Relaxed crystal structures

V5S8 (C2/m), relaxed in r2SCAN:
{"group": "C2/m", "cell": {"a": 11.391, "b": 6.847, "c": 8.059, "beta": 134.02}, "sites": [["V", "2a", 0, 0, 0], ["V", "4h", 0, 0.2804, 0.5], ["V", "4i", 0.2777, 0, 0.0351], ["S", "4i", 0.0141, 0, 0.3186], ["S", "4i", 0.4436, 0, 0.6576], ["S", "8j", 0.2101, 0.2457, 0.1675]]}

VP4 (C2/c), relaxed in r2SCAN:
{"group": "C2/c", "cell": {"a": 5.308, "b": 11.088, "c": 6.073, "beta": 112.02}, "sites": [["V", "4e", 0, 0.9323, 0.25], ["P", "8f", 0.2227, 0.4111, 0.8227], ["P", "8f", 0.277, 0.7705, 0.1864]]}

Cs2VP2 (Ibam), relaxed in r2SCAN:
{"group": "Ibam", "cell": {"a": 7.763, "b": 14.211, "c": 6.16}, "sites": [["V", "4a", 0, 0, 0.25], ["P", "8j", 0.1592, 0.9135, 0], ["Cs", "8j", 0.3456, 0.1544, 0]]}

Cs5VP2Cl2 (P42/m), relaxed in r2SCAN:
{"group": "P4_2/m", "cell": {"a": 11.59, "c": 6.41}, "sites": [["V", "2e", 0, 0, 0.25], ["P", "4j", 0.1343, 0.0669, 0], ["Cs", "4j", 0.8647, 0.249, 0], ["Cs", "4j", 0.2823, 0.3633, 0], ["Cs", "2d", 0.5, 0, 0], ["Cl", "4j", 0.5618, 0.2866, 0]]}

K4VP2I2 (P42/m), relaxed in r2SCAN:
{"group": "P4_2/m", "cell": {"a": 11.359, "c": 6.007}, "sites": [["V", "2e", 0, 0, 0.25], ["P", "4j", 0.1546, 0.9801, 0], ["K", "4j", 1.0016, 0.2752, 0], ["K", "4j", 0.6431, 0.2334, 0], ["I", "4j", 0.785, 0.4997, 0]]}

Cs4VSiP4 (P42/m), relaxed in r2SCAN:
{"group": "P4_2/m", "cell": {"a": 10.635, "c": 6.163}, "sites": [["V", "2e", 0, 0, 0.25], ["Si", "2f", 0.5, 0.5, 0.25], ["P", "4j", 0.1634, 0.9866, 0], ["P", "4j", 0.657, 0.4833, 0], ["Cs", "4j", 0.0389, 0.3115, 0], ["Cs", "4j", 0.4536, 0.201, 0]]}

VP2O7 (Fdd2), relaxed in r2SCAN:
{"group": "Fdd2", "cell": {"a": 15.501, "b": 15.579, "c": 4.249}, "sites": [["V", "8a", 0, 0, 0.08], ["O", "8a", 0, 0, 0.4521], ["P", "16b", 0.2052, 0.0446, 0.1046], ["O", "16b", 0.12, 0.0279, 0.9545], ["O", "16b", 0.221, 0.128, 0.2599], ["O", "16b", 0.2207, 0.9685, 0.35]]}
